Relaxed structures: Ge/Al0.0625Ga0.9375As0.6875P0.125Sb0.1875 on GaAs(110)

Each layer is strained to the substrate's lattice, and an alloy is one quasirandom cell.

Bulk Al0.0625Ga0.9375As0.6875P0.125Sb0.1875, strained in its (110) plane (1 Al, 11 As, 15 Ga, 2 P and 3 Sb atoms), relaxed in r2SCAN+rVV10:
32
Lattice="7.9917 0 0 0 11.302 0 0 0 8.1317" pbc="T T T"
Ga 4.128 0.022 1.02
Ga 7.865 0.033 1.013
Sb 1.989 4.243 1.028
Sb 6.001 4.244 1.021
Ga 3.993 5.824 1.013
Sb 1.994 9.867 1.022
P 6.004 9.877 1.025
Ga 0 5.855 1.068
Ga 6.038 8.51 3.027
As 4.021 1.361 3.085
As 7.968 1.364 3.084
Al 1.999 2.737 3.148
As 4.016 7.1 3.09
P 7.966 7.098 3.092
Ga 5.993 2.777 3.151
Ga 1.948 8.398 3.151
Ga 7.966 5.683 5.04
As 1.989 4.245 5.075
As 6.001 4.242 5.071
Ga 4.018 5.644 5.078
As 1.99 9.873 5.072
As 6.002 9.863 5.079
Ga 4.007 11.245 5.075
Ga 7.981 11.259 5.083
Ga 1.992 2.765 7.034
Ga 6 2.791 7.007
Ga 1.996 8.433 7.01
As 4.019 1.367 7.075
As 7.97 1.369 7.076
As 4.023 7.099 7.069
As 7.966 7.093 7.08
Ga 5.999 8.548 7.145

A superlattice of the two layers (2 Al, 22 As, 30 Ga, 64 Ge, 4 P and 6 Sb atoms), relaxed in r2SCAN:
128
Lattice="7.9917 0 0 0 11.302 0 0 0 32.2508" pbc="T T T"
Ge 1.999 4.258 0.948
Ge 5.991 9.914 0.925
Ge 0.001 0.021 0.994
Ge 3.994 0.027 0.986
Ge 5.99 4.258 0.955
Ge 3.995 5.669 0.997
Ge 7.99 5.665 0.984
Ge 1.999 9.913 0.952
Ge -0.001 7.147 2.947
Ge 3.995 1.494 2.956
Ge 7.991 1.493 2.959
Ge 1.997 2.907 2.978
Ge 5.993 2.906 2.98
Ge 3.995 7.148 2.957
Ge 1.998 8.561 2.977
Ge 5.993 8.562 2.965
Ge -0.001 0.074 4.957
Ge 3.995 0.073 4.955
Ge 1.997 4.314 4.976
Ge 5.994 4.313 4.973
Ge 3.997 5.728 4.958
Ge 7.99 5.729 4.955
Ge 1.997 9.963 4.973
Ge 5.994 9.962 4.975
Ge 3.997 1.485 6.96
Ge 7.99 1.485 6.96
Ge 1.997 2.9 6.972
Ge 5.994 2.901 6.964
Ge 3.997 7.143 6.961
Ge 7.99 7.143 6.963
Ge 1.998 8.554 6.965
Ge 5.994 8.558 6.983
Ge 0.001 0.077 8.965
Ge 3.995 0.076 8.967
Ge 1.998 4.319 8.964
Ge 5.994 4.317 8.952
Ge 3.997 5.729 8.96
Ge 7.991 5.73 8.967
Ge 1.997 9.964 8.958
Ge 5.994 9.96 8.997
Ge 5.994 2.903 10.94
Ge 1.999 8.546 10.947
Ge 0.005 1.499 10.959
Ge 3.992 1.499 10.962
Ge 1.998 2.922 10.968
Ge 0.006 7.126 10.986
Ge 3.991 7.126 10.972
Ge 5.994 8.532 11.002
Ge -0.001 0.076 12.948
Ge 5.993 4.323 12.924
Ge 1.999 9.979 12.918
Ge 3.997 0.08 12.957
Ge 2 4.314 12.989
Ge 4.008 5.735 12.992
Ge 7.982 5.731 13.011
Ge 5.994 9.983 12.984
Ge 5.997 2.828 14.836
Ge 1.997 8.48 14.831
Ge 1.995 2.769 14.894
Ge 4.029 1.402 15.009
Ge 7.959 1.402 14.992
Ge 4.018 7.144 15
Ge 7.973 7.141 15.027
Ge 5.998 8.591 15.01
Ga 7.848 0.014 17.005
Sb 6.003 4.216 17.047
Ga 3.991 5.807 17.015
Sb 1.992 9.843 17.045
Ga 4.144 11.3 17.02
Sb 1.988 4.209 17.064
Ga 0.003 5.848 17.086
P 6.005 9.826 17.067
As 4.019 1.281 19.119
As 7.97 1.282 19.115
As 4.016 7.018 19.127
P 7.967 7.02 19.141
Ga 6.038 8.425 19.053
Al 1.999 2.651 19.161
Ga 5.994 2.691 19.161
Ga 1.949 8.318 19.159
As 1.989 4.168 21.082
As 6.002 4.166 21.081
Ga 4.017 5.567 21.108
Ga 7.969 5.607 21.073
As 1.991 9.8 21.082
As 6.002 9.792 21.092
Ga 4.007 11.173 21.105
Ga 7.981 11.186 21.112
Ga 1.993 2.691 23.042
Ga 6.001 2.718 23.025
Ga 1.996 8.358 23.024
As 4.019 1.297 23.097
As 7.971 1.298 23.098
As 4.022 7.021 23.093
As 7.967 7.017 23.102
Ga 5.999 8.469 23.149
P 6.004 9.807 25.145
Sb 1.99 4.163 25.173
Sb 6.002 4.169 25.177
Ga 3.992 5.748 25.166
Ga 0.003 5.779 25.214
Sb 1.995 9.794 25.172
Ga 4.129 11.251 25.164
Ga 7.866 11.261 25.16
Ga 6.039 8.451 27.138
As 4.024 1.281 27.23
As 7.964 1.283 27.234
As 4.02 7.037 27.231
P 7.964 7.036 27.221
Al 1.999 2.645 27.287
Ga 5.994 2.703 27.315
Ga 1.948 8.331 27.307
Ga 7.978 5.602 29.141
As 1.986 4.165 29.193
As 6.003 4.163 29.244
Ga 4.005 5.557 29.195
As 6.003 9.779 29.194
Ga 4.002 11.167 29.217
Ga 7.984 11.187 29.237
As 1.988 9.785 29.252
As 0.002 1.372 31.196
As 3.992 1.368 31.175
Ga 1.995 2.815 31.246
As 0.002 7.008 31.175
As 3.992 7.006 31.191
Ga 5.994 8.431 31.235
Ga 5.995 2.798 31.27
Ga 1.997 8.437 31.278
